Relaxed surfaces of Pt6Sn2B (Fm-3m)

Miller indices refer to the conventional cell with roughly a = 8.2 Å. A slab's termination, or an adsorbate's site, needn't be the most stable one. Unless it was free, the lattice is the bulk crystal's, which may come from another functional.

A (111) slab (3 B, 18 Pt and 6 Sn atoms), relaxed in r2SCAN with the first 9 atoms held:
27
Lattice="5.8558 0 0 -2.9279 5.0713 0 0 0 26.2777" pbc="T T F"
Pt 1.437 0.829 11.921
Pt 4.419 0.829 11.921
Sn 0 3.381 11.944
Pt 2.928 3.412 11.921
B 2.928 1.69 13.139
Sn 0 0 14.334
Pt -1.437 2.551 14.356
Pt 1.437 2.551 14.356
Pt 0 5.04 14.356
Sn 0 0 6.699
Pt 2.928 0.024 7.043
Pt 1.484 2.524 7.043
Pt 4.371 2.524 7.043
B 0 3.381 8.253
Sn 2.928 1.69 9.255
Pt 0 1.679 9.637
Pt -1.474 4.232 9.637
Pt 1.474 4.232 9.637
Pt 0 1.702 16.641
Pt -1.454 4.22 16.641
Pt 1.454 4.22 16.641
Sn 2.928 1.69 17.022
B 0 0 18.025
Pt 1.484 0.857 19.234
Pt 4.371 0.857 19.234
Pt 2.928 3.357 19.234
Sn 0 3.381 19.578

A (311) slab (5 B, 30 Pt and 10 Sn atoms), relaxed in r2SCAN with the first 17 atoms held:
45
Lattice="5.8558 0 0 -2.9279 9.7108 0 0 0 25.5394" pbc="T T F"
Pt 1.437 2.232 10.909
Pt 4.419 2.232 10.909
Sn 0 7.062 10.897
Pt 2.928 7.079 10.862
Sn 0 0 12.145
Pt -1.437 4.831 12.134
Pt 1.437 4.831 12.134
Pt 0 9.694 12.18
B 2.928 6.18 12.77
Sn 2.928 2.648 13.394
Pt 0 2.665 13.359
Pt -1.437 7.528 13.406
Pt 1.437 7.528 13.406
Pt 1.491 0.417 14.631
Pt 4.365 0.417 14.631
Sn 0 5.297 14.642
Pt 2.928 5.28 14.677
Sn 0 1.344 7.033
Sn 0 8.34 7.244
Pt 1.472 3.528 7.389
Pt 4.383 3.528 7.389
Pt 2.928 8.495 7.562
B 0 4.96 7.711
Pt 2.928 1.241 7.955
Pt -1.466 6.322 8.459
Pt 1.466 6.322 8.459
Sn 2.928 4.177 9.561
Pt 0 4.319 9.82
Pt -1.483 9.222 9.756
Pt 1.483 9.222 9.756
B 2.928 1.04 9.97
B 0 1.608 15.569
Pt 0 8.04 15.719
Pt 1.483 3.137 15.784
Pt 4.373 3.137 15.784
Sn 2.928 8.183 15.978
Pt -1.466 6.037 17.081
Pt 1.466 6.037 17.081
Pt 0 1.407 17.584
B 0 7.399 17.828
Pt 2.928 3.864 17.978
Pt -1.472 8.831 18.15
Pt 1.472 8.831 18.15
Sn 0 4.019 18.295
Sn 2.928 1.304 18.506

A (211) slab (7 B, 42 Pt and 14 Sn atoms), relaxed in r2SCAN with the first 23 atoms held:
63
Lattice="5.8558 0 0 0 14.3438 0 0 0 26.1445" pbc="T T F"
Sn 0 5.977 11.382
Pt 2.928 5.999 11.35
B 0 9.563 11.382
Sn 0 13.148 11.382
Pt 2.928 13.126 11.413
Pt 1.437 3.564 12.211
Pt 4.419 3.564 12.211
Pt 1.491 10.78 12.243
Pt 4.365 10.78 12.243
Pt 0 1.218 13.041
Sn 2.928 1.195 13.072
B 2.928 4.781 13.072
Pt 0 8.345 13.104
Sn 2.928 8.367 13.072
Pt 1.437 5.999 13.933
Pt 4.419 5.999 13.933
Pt 1.491 13.126 13.902
Pt 4.365 13.126 13.902
Pt 2.928 10.78 14.731
B 0 0 14.763
Sn 0 3.586 14.763
Pt 2.928 3.564 14.794
Sn 0 10.758 14.763
Sn 0 0.369 7.531
Pt 2.928 0.35 7.601
Pt 1.489 2.682 7.561
Pt 4.367 2.682 7.561
B 0 4.132 7.937
Sn 0 7.783 8.152
Pt 2.928 7.711 8.394
Sn 2.928 10.388 8.631
Pt 1.428 5.427 8.84
Pt 4.427 5.427 8.84
Pt 1.408 12.629 8.852
Pt 4.448 12.629 8.852
Pt 0 10.327 9.442
B 2.928 14.079 9.501
Sn 2.928 3.278 9.735
Pt 0 3.197 9.908
Pt 1.5 1.023 10.625
Pt 4.356 1.023 10.625
Pt 1.514 8.281 10.631
Pt 4.341 8.281 10.631
Pt 1.514 1.282 15.513
Pt 4.341 1.282 15.513
Pt 1.5 8.54 15.52
Pt 4.356 8.54 15.52
Pt 0 6.365 16.237
Sn 2.928 6.284 16.409
B 2.928 9.828 16.643
Pt 0 13.579 16.703
Pt 1.428 4.135 17.304
Pt 4.427 4.135 17.304
Pt 1.408 11.277 17.293
Pt 4.448 11.277 17.293
Sn 2.928 13.519 17.513
Pt 2.928 1.851 17.751
Sn 0 1.78 17.992
B 0 5.431 18.208
Pt 2.928 9.213 18.544
Pt 1.489 6.88 18.584
Pt 4.367 6.88 18.584
Sn 0 9.194 18.614

A (210) slab (6 B, 36 Pt and 12 Sn atoms), relaxed in r2SCAN with the first 22 atoms held:
54
Lattice="8.2814 0 0 -4.1407 9.2589 0 0 0 25.4251" pbc="T T F"
Pt 4.141 3.669 10.844
Pt 0 3.738 10.878
Sn -2.07 8.333 10.861
Sn 2.07 8.333 10.861
Pt 0 0.909 11.821
Pt 4.141 0.943 11.752
Pt -2.032 5.555 11.787
Pt 2.032 5.555 11.787
B 4.141 5.555 11.787
Sn 2.07 2.778 12.713
Sn 6.211 2.778 12.713
Pt 0 7.373 12.695
Pt 4.141 7.442 12.73
Pt 2.032 0 13.638
B 4.141 0 13.638
Pt 6.25 0 13.638
Pt 0 4.647 13.604
Pt 4.141 4.612 13.673
Pt 0 1.817 14.547
Pt 4.141 1.886 14.582
Sn -2.07 6.481 14.564
Sn 2.07 6.481 14.564
Sn 2.174 0.889 7.332
Pt 0.01 5.552 7.602
Sn 2.602 4.783 7.801
Pt 0.572 2.936 8.139
B 0.183 7.517 8.079
Pt 4.055 2.687 8.299
Sn 6.175 4.226 8.265
Pt -1.92 7.602 8.283
Pt 2.217 7.335 8.368
Pt 4.367 0.074 9.044
Pt 4.168 9.097 9.12
Pt 4.458 6.081 9.622
B -0.001 1.875 9.794
Pt 6.221 1.933 9.961
Pt 2.139 1.728 10.08
Pt -0.003 6.492 10.14
Pt 6.143 3.827 15.345
Pt 4.143 8.322 15.285
Pt 2.06 3.622 15.464
B 0.001 3.68 15.631
Pt -0.317 8.733 15.803
Pt -0.027 5.717 16.305
Pt 3.914 5.481 16.381
Pt 4.227 2.869 17.126
Pt -2.22 7.213 17.142
Pt 1.923 7.479 17.057
Sn 2.106 1.329 17.161
Pt -0.572 2.619 17.286
B 3.958 7.298 17.346
Sn 5.679 0.772 17.624
Pt 8.271 0.003 17.824
Sn 6.107 4.666 18.093
